Relaxed structures: C2/m MnPS3(001) on Pnma GdAlO3(110)

3 cells of MnPS3(001) on 2 of GdAlO3(110), with [010] along [001]; the film is strained by +0.6% and −0.1% in the plane and −0.3% along its normal. The learned potential PET-MAD placed the film on the substrate, for up to three pairs of terminations. DFT then relaxed up to 6 Å on each side of the interface, with the rest of the substrate held and the rest of the film rigid, and the same atoms of each slab alone.

The interface (36 Al, 36 Gd, 18 Mn, 108 O, 18 P and 54 S atoms), relaxed in r2SCAN+rVV10:
270
Lattice="-10.4287 0 0 -5.2143 -9.0917 0 0 0 51.84" pbc="T T F"
O -8.038 -0.488 6.698
O -2.824 -0.488 6.698
Gd -12.876 -7.48 6.922
Gd -7.662 -7.48 6.922
O -10.673 -7.515 7.099
O -5.459 -7.515 7.099
O -12.123 -5.355 7.313
O -6.909 -5.355 7.313
Al -10.584 -5.944 8.094
Al -5.369 -5.944 8.094
Al -7.847 -1.357 8.149
Al -2.632 -1.357 8.149
O -14.079 -6.851 8.705
O -8.865 -6.851 8.705
Gd -10.328 -8.76 8.926
Gd -5.113 -8.76 8.926
O -9.969 -4.431 8.901
O -4.755 -4.431 8.901
O -6.823 -2.531 8.972
O -1.609 -2.531 8.972
O -9.35 -1.684 9.047
O -4.135 -1.684 9.047
O -12.55 -9 9.163
O -7.335 -9 9.163
Gd -12.986 -4.615 9.179
Gd -7.772 -4.615 9.179
O -11.48 -6.618 9.537
O -6.266 -6.618 9.537
Al -10.444 -2.935 9.956
Al -5.229 -2.935 9.956
Al -13.018 -7.454 10.197
Al -7.804 -7.454 10.197
O -14.529 -8.363 10.867
O -9.314 -8.363 10.867
O -13.467 -5.903 11.134
O -8.252 -5.903 11.134
O -11.533 -4.059 11.123
O -6.318 -4.059 11.123
Gd -7.875 -1.312 11.063
Gd -2.661 -1.312 11.063
O -8.944 -3.298 11.182
O -3.729 -3.298 11.182
O -10.865 -1.476 11.249
O -5.651 -1.476 11.249
Gd -10.466 -6.05 11.435
Gd -5.252 -6.05 11.435
O -11.955 -8.099 11.591
O -6.741 -8.099 11.591
Al -7.821 -4.433 12.225
Al -2.606 -4.433 12.225
Al -10.445 -9.004 12.259
Al -5.231 -9.004 12.259
O -8.94 -0.799 12.999
O -3.725 -0.799 12.999
Gd -10.379 -2.813 13.152
Gd -5.165 -2.813 13.152
O -10.032 -7.436 13.261
O -4.817 -7.436 13.261
O -11.918 -5.565 13.307
O -6.704 -5.565 13.307
O -9.311 -4.857 13.347
O -4.096 -4.857 13.347
O -7.425 -2.986 13.394
O -2.21 -2.986 13.394
Gd -12.986 -7.609 13.503
Gd -7.772 -7.609 13.503
O -6.332 -0.531 13.656
O -1.118 -0.531 13.656
Al -10.429 -5.977 14.402
Al -5.214 -5.977 14.402
Al -7.822 -1.431 14.402
Al -2.607 -1.431 14.402
O -9.311 -2.331 15.148
O -4.096 -2.331 15.148
Gd -7.871 -4.345 15.301
Gd -2.657 -4.345 15.301
O -13.433 -8.969 15.409
O -8.218 -8.969 15.409
O -11.547 -7.097 15.456
O -6.332 -7.097 15.456
O -8.94 -6.389 15.496
O -3.725 -6.389 15.496
O -10.826 -4.518 15.543
O -5.611 -4.518 15.543
Gd -5.264 -0.049 15.651
Gd -0.05 -0.049 15.651
O -6.704 -2.063 15.804
O -1.489 -2.063 15.804
Al -13.036 -7.509 16.55
Al -7.822 -7.509 16.55
Al -10.429 -2.963 16.55
Al -5.214 -2.963 16.55
O -8.94 -3.864 17.296
O -3.725 -3.864 17.296
Gd -10.379 -5.877 17.45
Gd -5.165 -5.877 17.45
O -11.918 -8.629 17.605
O -6.704 -8.629 17.605
O -14.525 -7.921 17.645
O -9.311 -7.921 17.645
O -10.032 -1.409 17.558
O -4.817 -1.409 17.558
O -12.639 -6.05 17.692
O -7.425 -6.05 17.692
Gd -7.772 -1.581 17.8
Gd -2.558 -1.581 17.8
O -11.547 -3.595 17.953
O -6.332 -3.595 17.953
Al -10.429 -9.041 18.699
Al -5.214 -9.041 18.699
Al -7.822 -4.495 18.699
Al -2.607 -4.495 18.699
O -9.311 -5.396 19.445
O -4.096 -5.396 19.445
Gd -13.086 -7.409 19.598
Gd -7.871 -7.409 19.598
O -8.218 -2.941 19.707
O -3.004 -2.941 19.707
O -10.826 -7.582 19.84
O -5.611 -7.582 19.84
O -6.332 -1.07 19.754
O -1.118 -1.07 19.754
O -8.94 -0.361 19.794
O -3.725 -0.361 19.794
Gd -10.478 -3.114 19.949
Gd -5.264 -3.114 19.949
O -11.918 -5.127 20.102
O -6.704 -5.127 20.102
Al -10.428 -6.027 20.852
Al -5.204 -6.022 20.864
Al -7.82 -1.483 20.875
Al -2.602 -1.487 20.869
O -14.143 -6.923 21.547
O -8.932 -6.909 21.546
Gd -10.401 -8.985 21.703
Gd -5.171 -8.972 21.712
O -10.047 -4.485 21.915
O -4.814 -4.451 21.854
O -11.894 -2.602 21.932
O -6.669 -2.573 21.907
Gd -13.009 -4.61 22.047
Gd -7.778 -4.588 22.023
O -9.29 -1.924 22.004
O -4.076 -1.9 21.976
O -7.434 -0.011 21.989
O -2.206 -0.007 21.957
O -11.568 -6.681 22.252
O -6.32 -6.661 22.268
Al -7.83 -7.557 22.919
Al -13.073 -7.556 22.953
Al -5.197 -2.982 23.125
Al -10.435 -3.008 23.174
O -14.563 -8.41 23.649
O -9.347 -8.382 23.61
O -8.26 -6.002 23.92
Gd -7.841 -1.349 23.946
Gd -2.681 -1.329 23.93
O -13.544 -6.035 23.961
O -6.342 -4.147 23.995
O -11.572 -4.218 24.108
O -3.67 -3.427 24.142
Gd -10.479 -6.216 24.166
O -8.898 -3.449 24.224
O -10.882 -1.507 24.201
O -5.609 -1.444 24.17
Gd -5.386 -6.234 24.325
O -6.766 -8.203 24.408
O -11.963 -8.168 24.496
Al -7.763 -4.581 24.936
Al -10.254 -9.022 25.048
Al -2.652 -4.593 24.97
Al -10.264 -0.036 25.038
O -8.754 -0.659 25.831
O -3.543 -0.596 25.843
O -10.072 -7.431 26.048
O -5.026 -7.637 26.117
O -7.181 -5.521 26.24
Gd -7.832 -7.659 26.33
Gd -13.22 -7.613 26.335
O -13.061 -5.407 26.462
S -11.849 -6.368 28.923
S -6.634 -3.299 28.929
S -3.246 -3.291 28.919
S -10.134 -3.201 28.852
S -1.431 -0.256 28.928
S -4.938 -0.225 28.934
S -8.472 -6.354 28.981
S -4.942 -6.255 28.968
S -8.413 -0.227 29.004
P -4.934 -4.282 29.448
P -10.139 -1.249 29.388
P -10.174 -7.368 29.481
Mn -11.906 -4.279 30.486
Mn -8.401 -4.258 30.528
Mn -13.639 -7.279 30.621
Mn -6.662 -7.292 30.597
Mn -6.646 -1.287 30.582
Mn -3.227 -1.289 30.552
P -10.16 -1.262 31.603
P -10.155 -7.339 31.67
P -4.938 -4.284 31.65
S -10.159 -5.351 32.119
S -1.42 -2.257 32.122
S -8.469 -2.247 32.145
S -4.952 -8.4 32.167
S -11.851 -8.313 32.205
S -8.45 -8.316 32.183
S -6.642 -5.256 32.181
S -3.229 -5.248 32.182
S -4.936 -2.322 32.191
S -13.675 -7.364 35.421
S -6.635 -7.364 35.421
S -10.155 -7.288 35.429
S -11.85 -4.334 35.421
S -8.461 -4.334 35.421
S -4.941 -4.258 35.429
S -6.635 -1.303 35.421
S -3.247 -1.303 35.421
S -10.155 -1.227 35.429
P -4.941 -8.347 35.94
P -10.155 -5.316 35.94
P -4.941 -2.285 35.94
Mn -11.898 -8.349 37.034
Mn -8.413 -8.349 37.034
Mn -6.684 -5.319 37.034
Mn -3.199 -5.319 37.034
Mn -8.413 -2.288 37.034
Mn -1.469 -2.288 37.034
P -4.941 -8.352 38.128
P -10.155 -5.322 38.128
P -4.941 -2.291 38.128
S -4.941 -6.38 38.639
S -11.85 -6.304 38.647
S -8.461 -6.304 38.647
S -10.155 -3.349 38.639
S -6.635 -3.273 38.647
S -3.247 -3.273 38.647
S -4.941 -0.319 38.639
S -8.461 -0.243 38.647
S -1.421 -0.243 38.647
S -11.85 -8.396 41.901
S -8.461 -8.396 41.901
S -4.941 -8.32 41.909
S -6.635 -5.366 41.901
S -3.247 -5.366 41.901
S -10.155 -5.29 41.909
S -8.461 -2.335 41.901
S -4.941 -2.259 41.909
S -1.421 -2.335 41.901
P -4.941 -6.348 42.42
P -10.155 -3.317 42.42
P -4.941 -0.287 42.42
Mn -11.898 -6.351 43.514
Mn -8.413 -6.351 43.514
Mn -6.684 -3.32 43.514
Mn -3.199 -3.32 43.514
Mn -8.413 -0.289 43.514
Mn -1.469 -0.289 43.514
P -4.941 -6.353 44.608
P -10.155 -3.323 44.608
P -4.941 -0.292 44.608
S -10.155 -7.412 45.119
S -13.675 -7.336 45.127
S -6.635 -7.336 45.127
S -4.941 -4.381 45.119
S -11.85 -4.305 45.127
S -8.461 -4.305 45.127
S -10.155 -1.351 45.119
S -6.635 -1.275 45.127
S -3.247 -1.275 45.127

The strained slab of C2/m MnPS3(001) alone (18 Mn, 18 P and 54 S atoms), relaxed in r2SCAN+rVV10:
90
Lattice="-10.4287 0 0 -5.2143 -9.0917 0 0 0 30.24" pbc="T T F"
S -11.854 -6.344 7.022
S -8.46 -6.344 7.023
S -4.943 -6.262 7.027
S -6.639 -3.314 7.023
S -3.244 -3.313 7.022
S -10.158 -3.233 7.026
S -8.46 -0.283 7.023
S -1.425 -0.284 7.023
S -4.943 -0.201 7.027
P -10.157 -7.329 7.543
P -4.941 -4.298 7.543
P -10.157 -1.269 7.543
Mn -13.631 -7.327 8.639
Mn -6.683 -7.328 8.639
Mn -11.898 -4.297 8.639
Mn -8.416 -4.296 8.639
Mn -6.683 -1.267 8.639
Mn -3.202 -1.266 8.639
P -10.156 -7.331 9.739
P -4.943 -4.3 9.739
P -10.157 -1.27 9.739
S -4.943 -8.393 10.247
S -10.157 -5.362 10.247
S -4.943 -2.331 10.247
S -11.856 -8.313 10.257
S -8.457 -8.314 10.258
S -6.643 -5.284 10.257
S -3.244 -5.283 10.257
S -8.457 -2.253 10.258
S -1.427 -2.253 10.257
S -13.677 -7.375 13.507
S -6.637 -7.375 13.507
S -10.157 -7.299 13.515
S -11.851 -4.345 13.507
S -8.463 -4.345 13.507
S -4.943 -4.269 13.515
S -6.637 -1.314 13.507
S -3.248 -1.314 13.507
S -10.157 -1.238 13.515
P -4.942 -8.358 14.026
P -10.157 -5.327 14.026
P -4.943 -2.297 14.026
Mn -11.899 -8.36 15.12
Mn -8.414 -8.36 15.12
Mn -6.685 -5.33 15.12
Mn -3.2 -5.33 15.12
Mn -8.414 -2.299 15.12
Mn -1.471 -2.299 15.12
P -4.942 -8.363 16.214
P -10.157 -5.333 16.214
P -4.942 -2.302 16.214
S -4.943 -6.391 16.725
S -11.851 -6.315 16.733
S -8.463 -6.315 16.733
S -10.157 -3.36 16.725
S -6.637 -3.284 16.733
S -3.248 -3.284 16.733
S -8.463 -0.254 16.733
S -4.942 -0.33 16.725
S -1.423 -0.254 16.733
S -11.851 -8.407 19.987
S -8.463 -8.407 19.987
S -4.942 -8.331 19.995
S -6.637 -5.377 19.987
S -3.248 -5.377 19.987
S -10.157 -5.301 19.995
S -8.463 -2.346 19.987
S -4.943 -2.27 19.995
S -1.423 -2.346 19.987
P -4.942 -6.359 20.506
P -10.157 -3.329 20.506
P -4.943 -0.298 20.506
Mn -11.899 -6.362 21.6
Mn -8.414 -6.362 21.6
Mn -6.685 -3.331 21.6
Mn -3.2 -3.331 21.6
Mn -8.414 -0.301 21.6
Mn -1.471 -0.301 21.6
P -4.942 -6.364 22.695
P -10.157 -3.334 22.695
P -4.942 -0.303 22.695
S -10.157 -7.423 23.205
S -13.677 -7.347 23.213
S -6.637 -7.347 23.213
S -4.943 -4.392 23.205
S -11.851 -4.316 23.213
S -8.463 -4.316 23.213
S -10.157 -1.362 23.205
S -6.637 -1.286 23.213
S -3.248 -1.286 23.213

The interface (36 Al, 36 Gd, 18 Mn, 108 O, 18 P and 54 S atoms), relaxed in r2SCAN+rVV10:
270
Lattice="-10.4287 0 0 -5.2143 -9.0917 0 0 0 51.2" pbc="T T F"
O -8.274 -2.665 6.527
O -3.059 -2.665 6.527
Gd -10.372 -2.862 6.745
Gd -5.157 -2.862 6.745
O -11.414 -4.904 6.764
O -6.199 -4.904 6.764
O -6.078 -0.889 6.754
O -0.863 -0.889 6.754
Al -7.61 -1.441 7.62
Al -2.396 -1.441 7.62
Al -10.385 -5.786 7.836
Al -5.171 -5.786 7.836
O -14.277 -6.902 8.095
O -9.062 -6.902 8.095
Gd -10.439 -8.823 8.432
Gd -5.225 -8.823 8.432
Gd -12.844 -4.526 8.634
Gd -7.63 -4.526 8.634
O -9.807 -4.284 8.609
O -4.593 -4.284 8.609
O -12.662 -9.019 8.735
O -7.447 -9.019 8.735
O -11.874 -2.561 8.711
O -6.659 -2.561 8.711
O -9.313 -1.656 8.696
O -4.098 -1.656 8.696
O -11.565 -6.542 8.951
O -6.35 -6.542 8.951
Al -13.11 -7.434 9.631
Al -7.896 -7.434 9.631
Al -10.366 -2.882 9.769
Al -5.151 -2.882 9.769
O -14.589 -8.315 10.432
O -9.375 -8.315 10.432
O -13.5 -5.843 10.588
O -8.285 -5.843 10.588
Gd -7.891 -1.22 10.618
Gd -2.676 -1.22 10.618
O -11.477 -4.091 10.757
O -6.263 -4.091 10.757
O -8.908 -3.218 10.864
O -3.693 -3.218 10.864
O -10.874 -1.457 10.899
O -5.659 -1.457 10.899
Gd -10.5 -6.111 11.029
Gd -5.286 -6.111 11.029
O -11.978 -8.054 11.127
O -6.764 -8.054 11.127
Al -7.822 -4.42 11.804
Al -2.607 -4.42 11.804
Al -10.449 -8.994 11.853
Al -5.235 -8.994 11.853
O -8.94 -0.799 12.595
O -3.725 -0.799 12.595
Gd -10.379 -2.813 12.749
Gd -5.165 -2.813 12.749
O -10.032 -7.436 12.857
O -4.817 -7.436 12.857
O -11.918 -5.565 12.904
O -6.704 -5.565 12.904
O -9.311 -4.857 12.944
O -4.096 -4.857 12.944
O -7.425 -2.986 12.991
O -2.21 -2.986 12.991
Gd -12.986 -7.609 13.099
Gd -7.772 -7.609 13.099
O -6.332 -0.531 13.252
O -1.118 -0.531 13.252
Al -10.429 -5.977 13.998
Al -5.214 -5.977 13.998
Al -7.822 -1.431 13.998
Al -2.607 -1.431 13.998
O -9.311 -2.331 14.744
O -4.096 -2.331 14.744
Gd -7.871 -4.345 14.897
Gd -2.657 -4.345 14.897
O -13.433 -8.969 15.006
O -8.218 -8.969 15.006
O -11.547 -7.097 15.053
O -6.332 -7.097 15.053
O -8.94 -6.389 15.092
O -3.725 -6.389 15.092
O -10.826 -4.518 15.139
O -5.611 -4.518 15.139
Gd -5.264 -0.049 15.248
Gd -0.05 -0.049 15.248
O -6.704 -2.063 15.401
O -1.489 -2.063 15.401
Al -13.036 -7.509 16.147
Al -7.822 -7.509 16.147
Al -10.429 -2.963 16.147
Al -5.214 -2.963 16.147
O -8.94 -3.864 16.893
O -3.725 -3.864 16.893
Gd -10.379 -5.877 17.046
Gd -5.165 -5.877 17.046
O -11.918 -8.629 17.202
O -6.704 -8.629 17.202
O -14.525 -7.921 17.241
O -9.311 -7.921 17.241
O -10.032 -1.409 17.155
O -4.817 -1.409 17.155
O -12.639 -6.05 17.288
O -7.425 -6.05 17.288
Gd -7.772 -1.581 17.397
Gd -2.558 -1.581 17.397
O -11.547 -3.595 17.55
O -6.332 -3.595 17.55
Al -10.429 -9.041 18.296
Al -5.214 -9.041 18.296
Al -7.822 -4.495 18.296
Al -2.607 -4.495 18.296
O -9.311 -5.396 19.042
O -4.096 -5.396 19.042
Gd -13.086 -7.409 19.195
Gd -7.871 -7.409 19.195
O -8.218 -2.941 19.304
O -3.004 -2.941 19.304
O -10.826 -7.582 19.437
O -5.611 -7.582 19.437
O -6.332 -1.07 19.351
O -1.118 -1.07 19.351
O -8.94 -0.361 19.39
O -3.725 -0.361 19.39
Gd -10.478 -3.114 19.546
Gd -5.264 -3.114 19.546
O -11.918 -5.127 19.699
O -6.704 -5.127 19.699
Al -10.425 -6.036 20.445
Al -5.214 -6.037 20.443
Al -7.825 -1.497 20.49
Al -2.614 -1.497 20.495
O -8.929 -6.952 21.215
O -14.142 -6.945 21.214
Gd -10.363 -8.931 21.301
Gd -5.162 -8.935 21.298
O -10.04 -4.499 21.437
O -4.834 -4.509 21.449
O -11.94 -2.663 21.452
O -6.732 -2.668 21.456
O -9.358 -1.876 21.529
O -4.155 -1.881 21.519
Gd -12.991 -4.683 21.664
Gd -7.78 -4.689 21.669
O -7.399 -0.067 21.696
O -2.195 -0.069 21.703
O -11.525 -6.709 21.844
O -6.321 -6.709 21.843
Al -10.497 -3.034 22.538
Al -5.284 -3.032 22.537
Al -12.966 -7.577 22.673
Al -7.758 -7.58 22.687
O -9.265 -8.458 23.405
O -14.482 -8.44 23.376
O -13.358 -5.988 23.594
O -8.174 -5.99 23.595
O -11.569 -4.222 23.615
O -6.364 -4.222 23.639
O -9.017 -3.389 23.578
O -3.795 -3.39 23.557
O -10.968 -1.581 23.662
O -5.768 -1.599 23.672
Gd -7.991 -1.409 23.698
Gd -2.765 -1.425 23.737
Gd -10.427 -6.168 23.843
Gd -5.182 -6.154 23.809
O -11.79 -8.121 24.199
O -6.568 -8.099 24.2
Al -10.445 -0.084 24.479
Al -5.24 -0.108 24.494
Al -8.039 -4.463 24.671
Al -2.805 -4.438 24.657
O -9.538 -5.01 25.584
O -4.303 -4.996 25.552
O -2.198 -3.067 25.631
Gd -10.439 -2.99 25.616
Gd -5.292 -3.023 25.614
O -4.275 -0.972 25.628
O -9.447 -0.927 25.593
O -7.468 -3.117 25.69
S -13.043 -8.491 28.476
S -9.521 -8.53 28.51
S -6.008 -8.491 28.479
S -11.243 -5.463 28.479
S -7.804 -5.472 28.488
S -4.305 -5.542 28.538
S -9.539 -2.534 28.476
S -5.983 -2.408 28.494
S -2.615 -2.412 28.523
P -4.31 -7.512 29.014
P -9.522 -4.514 28.983
P -4.284 -1.397 29.023
Mn -11.279 -7.511 30.104
Mn -7.784 -7.503 30.105
Mn -6.05 -4.51 30.125
Mn -2.584 -4.475 30.12
Mn -7.8 -1.409 30.096
Mn -0.864 -1.432 30.122
P -4.315 -7.516 31.212
P -9.53 -4.474 31.184
P -4.327 -1.428 31.217
S -13.047 -6.533 31.737
S -6.015 -6.541 31.743
S -9.53 -6.434 31.715
S -11.225 -3.489 31.712
S -7.833 -3.474 31.686
S -4.328 -3.4 31.719
S -6.035 -0.456 31.73
S -9.534 -0.399 31.715
S -2.629 -0.447 31.749
S -14.748 -7.539 34.983
S -11.228 -7.463 34.975
S -7.839 -7.463 34.975
S -9.534 -4.509 34.983
S -6.014 -4.433 34.975
S -2.625 -4.433 34.975
S -4.319 -1.478 34.983
S -11.228 -1.402 34.975
S -7.839 -1.402 34.975
P -9.534 -6.481 35.493
P -4.319 -3.45 35.493
P -9.534 -0.42 35.493
Mn -13.005 -6.478 36.588
Mn -6.062 -6.478 36.588
Mn -11.276 -3.448 36.588
Mn -7.791 -3.448 36.588
Mn -6.062 -0.417 36.588
Mn -2.577 -0.417 36.588
P -9.534 -6.476 37.682
P -4.319 -3.445 37.682
P -9.534 -0.414 37.682
S -13.054 -8.524 38.2
S -6.014 -8.524 38.2
S -9.534 -8.448 38.193
S -11.228 -5.493 38.2
S -7.839 -5.493 38.2
S -4.319 -5.417 38.193
S -6.014 -2.462 38.2
S -2.625 -2.462 38.2
S -9.534 -2.386 38.193
S -9.534 -6.508 41.463
S -13.054 -6.432 41.455
S -6.014 -6.432 41.455
S -4.319 -3.477 41.463
S -11.228 -3.401 41.455
S -7.839 -3.401 41.455
S -9.534 -0.446 41.463
S -6.014 -0.37 41.455
S -2.625 -0.37 41.455
P -9.534 -8.48 41.973
P -4.319 -5.449 41.973
P -9.534 -2.418 41.973
Mn -13.005 -8.477 43.068
Mn -6.062 -8.477 43.068
Mn -11.276 -5.446 43.068
Mn -7.791 -5.446 43.068
Mn -6.062 -2.416 43.068
Mn -2.577 -2.416 43.068
P -9.534 -8.474 44.162
P -4.319 -5.444 44.162
P -9.534 -2.413 44.162
S -11.228 -7.492 44.681
S -7.839 -7.492 44.681
S -4.319 -7.416 44.673
S -6.014 -4.461 44.681
S -2.625 -4.461 44.681
S -9.534 -4.385 44.673
S -11.228 -1.431 44.681
S -7.839 -1.431 44.681
S -4.319 -1.355 44.673
